Relaxed structures from a DFT study of NH adsorbed on α-cristobalite SiO2(101) with 2.4 OSiMe3 and 2.4 OH per nm²

They can include metastable forms and reference structures, such as a clean host or a free molecule. Learned potentials proposed many of the starting structures, and made any amorphous part.

A slab (C12H49NO64Si36), relaxed in r2SCAN+rVV10 with the first 40 atoms held:
162
Lattice="12.8567 0 0 -2.0524 12.6918 0 0 0 29" pbc="T T F"
H 7.08 2.814 5
H 3.353 5.987 5
H -0.375 9.16 5
H 8.755 12.333 5
H 1.73 0.184 5.474
H 10.859 3.357 5.474
H 7.132 6.53 5.474
H 3.405 9.703 5.474
O 5.86 1.102 6.332
O 2.133 4.275 6.332
O 11.262 7.448 6.332
O 7.535 10.621 6.332
Si 6.589 2.542 6.355
Si 2.862 5.715 6.355
Si -0.866 8.888 6.355
Si 8.264 12.061 6.355
Si 2.254 0.294 6.843
O 9.267 0.518 6.773
Si 11.383 3.467 6.843
O 5.539 3.691 6.773
Si 7.656 6.64 6.843
O 1.812 6.864 6.773
Si 3.929 9.813 6.843
O 10.941 10.037 6.773
O 0 2.816 6.898
O 9.129 5.989 6.898
O 5.402 9.162 6.898
O 1.675 12.335 6.898
Si 5.232 0.017 7.345
O 2.383 1.84 7.29
Si 1.505 3.19 7.345
O 11.512 5.013 7.29
Si 10.634 6.363 7.345
O 7.785 8.186 7.29
Si 6.907 9.536 7.345
O 4.058 11.358 7.29
O 7.806 2.577 7.414
O 4.078 5.75 7.414
O 0.351 8.923 7.414
O 9.48 12.096 7.414
Si 9.1 1.722 7.837
Si 5.376 4.891 7.85
Si 1.648 8.069 7.832
O 10.411 2.667 7.869
O 6.682 5.843 7.865
O 2.957 9.015 7.865
Si 10.78 11.235 7.854
O -0.776 12.195 7.865
O 5.249 0.629 8.845
O 1.522 3.817 8.841
O 10.703 6.976 8.837
O 6.973 10.157 8.838
O 8.841 1.14 9.316
O 5.18 4.307 9.342
O 1.405 7.464 9.299
O 10.615 10.64 9.35
O 9.517 5.118 10.249
O 5.795 8.281 10.214
Si 4.784 0.24 10.346
O 0.391 1.942 10.255
Si 1.056 3.416 10.334
Si 10.206 6.58 10.317
Si 6.473 9.744 10.316
O 2.028 11.479 10.288
O 11.019 0.586 10.664
O 3.592 6.903 10.666
Si 2.11 7.539 10.743
Si 9.528 1.194 10.771
O 7.317 3.774 10.814
Si 5.823 4.383 10.825
O 9.116 7.665 10.798
O 5.371 10.806 10.826
O 3.721 1.326 10.898
O -0.049 4.45 10.908
O -0.133 10.123 10.922
Si -1.632 10.702 10.85
Si 12.482 0.922 11.247
Si 5.055 7.274 11.246
O 6.054 0.268 11.344
O 9.645 2.707 11.341
Si 8.822 4.101 11.304
O 2.236 9.054 11.28
O 2.306 3.465 11.35
O 5.912 5.91 11.36
O 11.434 6.612 11.366
O 7.693 9.771 11.375
Si 1.399 10.442 11.374
O -1.59 12.24 11.379
O 1.204 6.661 11.738
O 8.653 0.297 11.777
O 4.904 3.518 11.825
Si 8.964 8.889 11.846
O 10.281 9.831 11.833
Si 5.264 12.074 11.824
Si 3.573 2.608 11.874
Si -0.133 5.766 11.853
O 4.975 7.92 12.731
O 12.417 1.52 12.76
O 8.889 4.7 12.81
H 4.586 8.795 12.831
H 11.963 2.357 12.896
O 1.564 10.973 12.874
H 8.62 5.612 12.956
O 8.74 8.261 13.302
O 5.1 11.544 13.332
H 0.995 11.693 13.296
H 1.266 0.046 13.449
O 3.334 2.178 13.4
O -0.259 5.374 13.412
H 0.676 8.504 13.795
H 7.431 1.924 13.874
H 5.724 1.513 14.042
H 2.74 6.596 14.01
H -1.014 8.16 14.176
N -0.064 12.653 14.158
H 0.72 3.218 14.36
C 6.701 1.422 14.517
H 2.543 4.926 14.528
C 0.016 8.014 14.514
H 9.65 0.042 14.641
Si 2.528 1.54 14.676
C 2.252 5.955 14.746
Si 0.401 6.2 14.712
H 6.334 9.516 14.662
H -0.802 10.765 14.714
Si 5.167 12.346 14.792
Si 8.438 8.251 14.93
H 6.004 7.821 14.974
H 9.774 6.166 15.143
C 1.12 2.639 15.19
H 8.048 5.819 15.225
C 6.654 8.652 15.247
H 9.478 10.475 15.239
C -0.521 11.706 15.186
C 6.924 12.357 15.416
H 6.67 1.974 15.46
C 8.82 6.531 15.529
H 0.134 8.534 15.469
H 3.065 11.244 15.455
H 0.304 2.037 15.6
H 2.656 6.215 15.729
H 7.271 11.369 15.719
H 10.582 9.199 15.756
C 9.537 9.511 15.751
H -1.38 12.07 15.762
C 4.051 11.364 15.912
H 0.295 11.496 15.879
H 4.436 0.607 15.982
H 1.439 3.336 15.967
C 3.657 1.35 16.13
H 12.048 4.533 16.108
H 4.466 10.363 16.052
H 9.065 0.329 16.28
H 4.139 2.309 16.337
C -0.429 5.545 16.253
H 6.502 8.88 16.306
H 11.587 6.178 16.543
H 8.869 6.506 16.621
H 9.23 9.669 16.788
H 3.93 11.817 16.898
H 3.083 1.075 17.018
H 0.269 5.523 17.093

A slab (C12H49NO64Si36), relaxed in r2SCAN+rVV10 with the first 40 atoms held:
162
Lattice="12.8567 0 0 -2.0524 12.6918 0 0 0 29" pbc="T T F"
H 7.08 2.814 5
H 3.353 5.987 5
H -0.375 9.16 5
H 8.755 12.333 5
H 1.73 0.184 5.474
H 10.859 3.357 5.474
H 7.132 6.53 5.474
H 3.405 9.703 5.474
O 5.86 1.102 6.332
O 2.133 4.275 6.332
O 11.262 7.448 6.332
O 7.535 10.621 6.332
Si 6.589 2.542 6.355
Si 2.862 5.715 6.355
Si -0.866 8.888 6.355
Si 8.264 12.061 6.355
Si 2.254 0.294 6.843
O 9.267 0.518 6.773
Si 11.383 3.467 6.843
O 5.539 3.691 6.773
Si 7.656 6.64 6.843
O 1.812 6.864 6.773
Si 3.929 9.813 6.843
O 10.941 10.037 6.773
O 0 2.816 6.898
O 9.129 5.989 6.898
O 5.402 9.162 6.898
O 1.675 12.335 6.898
Si 5.232 0.017 7.345
O 2.383 1.84 7.29
Si 1.505 3.19 7.345
O 11.512 5.013 7.29
Si 10.634 6.363 7.345
O 7.785 8.186 7.29
Si 6.907 9.536 7.345
O 4.058 11.358 7.29
O 7.806 2.577 7.414
O 4.078 5.75 7.414
O 0.351 8.923 7.414
O 9.48 12.096 7.414
Si 9.1 1.722 7.837
Si 5.376 4.891 7.85
Si 1.648 8.069 7.832
O 10.411 2.666 7.869
O 6.682 5.844 7.865
O 2.956 9.015 7.865
Si 10.78 11.235 7.854
O -0.776 12.195 7.865
O 5.247 0.629 8.846
O 1.525 3.819 8.84
O 10.699 6.977 8.837
O 6.972 10.157 8.838
O 8.839 1.14 9.316
O 5.181 4.306 9.342
O 1.402 7.464 9.299
O 10.615 10.64 9.35
O 0.391 1.941 10.246
O 5.795 8.282 10.215
Si 4.784 0.24 10.348
Si 1.056 3.415 10.331
O 9.515 5.12 10.252
Si 10.206 6.582 10.319
Si 6.472 9.745 10.317
O 2.031 11.478 10.294
O 11.018 0.586 10.66
O 3.591 6.902 10.66
Si 2.109 7.536 10.742
Si 9.527 1.194 10.77
O 7.316 3.774 10.817
Si 5.822 4.383 10.826
O 9.118 7.666 10.806
O 5.371 10.807 10.828
O 3.72 1.325 10.902
O -0.051 4.448 10.902
O -0.133 10.126 10.923
Si -1.632 10.704 10.85
Si 12.48 0.925 11.241
Si 5.052 7.274 11.244
O 6.056 0.272 11.343
O 9.646 2.708 11.339
Si 8.822 4.101 11.307
O 2.235 9.051 11.282
O 2.303 3.463 11.35
O 5.911 5.911 11.359
O 11.437 6.613 11.364
O 7.692 9.772 11.375
Si 1.399 10.441 11.377
O -1.591 12.243 11.377
O 1.206 6.656 11.738
O 8.654 0.298 11.778
O 4.901 3.519 11.825
Si -0.133 5.762 11.85
O 10.281 9.835 11.834
Si 5.264 12.076 11.825
Si 3.571 2.608 11.876
Si 8.964 8.893 11.85
O 4.967 7.918 12.729
O 12.416 1.528 12.752
O 8.89 4.698 12.813
H 4.571 8.79 12.83
H 11.967 2.369 12.885
O 1.563 10.967 12.879
H 8.617 5.608 12.962
O 8.741 8.273 13.31
O 5.096 11.55 13.334
H 0.995 11.689 13.299
H 1.279 0.056 13.409
O 3.331 2.182 13.404
O -0.262 5.36 13.406
H 0.561 8.493 13.762
H 7.403 1.929 13.871
H 5.699 1.511 14.042
H 2.682 6.609 14.028
N -0.073 12.657 14.139
H -1.12 8.132 14.168
H 0.724 3.237 14.352
C 6.677 1.424 14.516
C -0.084 8.007 14.497
H 6.322 9.54 14.637
H 9.63 0.073 14.659
Si 2.514 1.542 14.671
H 2.522 4.984 14.687
Si 0.341 6.205 14.72
H -0.86 10.782 14.669
C 2.195 6.018 14.806
Si 5.151 12.351 14.794
Si 8.418 8.267 14.934
H 5.98 7.849 14.967
C 1.103 2.639 15.179
H 8.015 5.836 15.22
H 9.743 6.178 15.17
C 6.633 8.68 15.233
C -0.571 11.716 15.152
H 9.461 10.487 15.26
H 0.037 8.546 15.441
H 3.048 11.247 15.449
C 6.904 12.373 15.427
H 6.644 1.978 15.458
C 8.783 6.545 15.538
H 0.275 2.036 15.561
H 7.26 11.386 15.721
H -1.436 12.093 15.71
H 2.566 6.376 15.771
H 10.553 9.209 15.794
C 9.509 9.523 15.772
C 4.033 11.363 15.907
H 0.225 11.487 15.862
H 4.413 0.6 15.986
H 1.41 3.32 15.976
H 11.887 4.557 16.04
H 4.447 10.361 16.04
C 3.63 1.34 16.134
C -0.502 5.521 16.243
H 9.033 0.338 16.298
H 6.477 8.922 16.289
H 4.108 2.297 16.357
H 11.578 6.199 16.602
H 8.814 6.519 16.631
H 9.185 9.681 16.804
H 3.912 11.81 16.896
H 3.048 1.053 17.013
H 0.211 5.379 17.059

A slab (C12H48O64Si36), relaxed in r2SCAN+rVV10 with the first 40 atoms held:
160
Lattice="12.8567 0 0 -2.0524 12.6918 0 0 0 29" pbc="T T F"
H 7.08 2.814 5
H 3.353 5.987 5
H -0.375 9.16 5
H 8.755 12.333 5
H 1.73 0.184 5.474
H 10.859 3.357 5.474
H 7.132 6.53 5.474
H 3.405 9.703 5.474
O 5.86 1.102 6.332
O 2.133 4.275 6.332
O 11.262 7.448 6.332
O 7.535 10.621 6.332
Si 6.589 2.542 6.355
Si 2.862 5.715 6.355
Si -0.866 8.888 6.355
Si 8.264 12.061 6.355
Si 2.254 0.294 6.843
O 9.267 0.518 6.773
Si 11.383 3.467 6.843
O 5.539 3.691 6.773
Si 7.656 6.64 6.843
O 1.812 6.864 6.773
Si 3.929 9.813 6.843
O 10.941 10.037 6.773
O 0 2.816 6.898
O 9.129 5.989 6.898
O 5.402 9.162 6.898
O 1.675 12.335 6.898
Si 5.232 0.017 7.345
O 2.383 1.84 7.29
Si 1.505 3.19 7.345
O 11.512 5.013 7.29
Si 10.634 6.363 7.345
O 7.785 8.186 7.29
Si 6.907 9.536 7.345
O 4.058 11.358 7.29
O 7.806 2.577 7.414
O 4.078 5.75 7.414
O 0.351 8.923 7.414
O 9.48 12.096 7.414
Si 9.103 1.722 7.839
Si 1.649 8.07 7.83
O 10.411 2.67 7.867
Si 5.376 4.888 7.855
O 6.681 5.843 7.865
O 2.957 9.017 7.866
Si 10.778 11.236 7.851
O -0.774 12.19 7.866
O 5.277 0.651 8.831
O 10.695 6.971 8.839
O 6.941 10.153 8.844
O 1.517 3.803 8.851
O 8.878 1.135 9.321
O 5.181 4.296 9.346
O 1.418 7.472 9.301
O 10.584 10.639 9.339
O 2.1 11.427 10.191
Si 4.821 0.205 10.313
O 0.432 1.902 10.273
O 9.554 5.079 10.256
Si 10.232 6.547 10.324
O 5.886 8.227 10.262
Si 6.511 9.716 10.338
Si 1.084 3.379 10.351
O 3.633 6.926 10.639
O 11.062 0.576 10.696
Si 2.141 7.522 10.737
Si 9.566 1.172 10.778
O 7.332 3.754 10.799
Si 5.824 4.327 10.833
O 9.135 7.609 10.843
O -0.106 10.1 10.777
Si -1.612 10.678 10.816
O 3.721 1.237 10.885
O 5.391 10.724 10.923
O -0.014 4.397 10.969
O 6.085 0.224 11.313
Si 12.535 0.886 11.283
O 2.352 3.416 11.348
Si 8.833 4.078 11.311
O 11.487 6.588 11.338
Si 5.09 7.238 11.269
O 2.235 9.034 11.309
O 7.776 9.783 11.337
Si 1.406 10.42 11.256
O 9.648 2.68 11.369
O 5.888 5.843 11.405
O -1.544 12.196 11.38
O 1.261 6.613 11.72
O 8.689 0.247 11.755
O 4.93 3.409 11.815
Si 9.012 8.872 11.847
O 10.358 9.77 11.812
Si 5.289 12.05 11.847
Si 3.585 2.513 11.876
Si -0.094 5.747 11.866
O 12.484 1.479 12.794
O 8.88 4.694 12.811
O 4.992 7.872 12.758
O 1.49 11.038 12.752
H 12.07 2.336 12.931
H 8.579 5.598 12.948
H 4.642 8.763 12.858
H 1.015 11.854 12.935
O 8.753 8.302 13.317
O 3.32 1.99 13.366
O -0.229 5.429 13.439
O 5.097 11.637 13.389
H 7.59 2.046 13.604
H 0.515 8.549 13.568
H 5.879 1.747 13.917
H 2.7 6.676 13.979
H -1.15 8.229 14.051
H 0.945 3.488 14.234
C 6.882 1.646 14.335
H -0.675 12.401 14.274
C -0.107 8.132 14.362
H 9.767 0.096 14.505
H 6.376 9.696 14.643
Si 0.348 6.359 14.711
C 2.204 6.229 14.842
Si 5.268 12.579 14.761
Si 2.633 1.767 14.859
H 2.553 5.2 14.934
Si 8.488 8.438 14.947
H 6.059 8.006 15.016
H 9.507 10.691 15.048
H 0.874 11.96 15.033
C 0.055 12.68 15.041
C 1.131 2.844 15.093
H 0.242 2.228 15.24
H 6.941 2.286 15.219
H 0.043 8.758 15.246
H 9.836 6.386 15.277
C 6.703 8.853 15.255
C 7.041 12.54 15.33
H 8.112 6.033 15.368
C 8.88 6.759 15.648
H 10.652 9.475 15.604
C 9.602 9.769 15.626
H 2.541 6.771 15.731
H 7.334 11.57 15.729
H 3.104 11.806 15.67
H 4.279 3.223 15.996
H 1.245 3.483 15.97
C 4.138 11.812 16.023
H -0.455 12.575 16.003
H 9.248 0.593 16.116
H 4.76 1.532 16.137
C 3.905 2.207 16.145
H 11.777 4.848 16.072
H 4.43 10.774 16.202
C -0.476 5.736 16.271
H 6.551 9.118 16.306
H 11.725 6.494 16.705
H 8.928 6.777 16.74
H 9.34 10.001 16.661
H 0.265 5.471 17.028
H 4.17 12.34 16.979
H 3.451 2.162 17.139
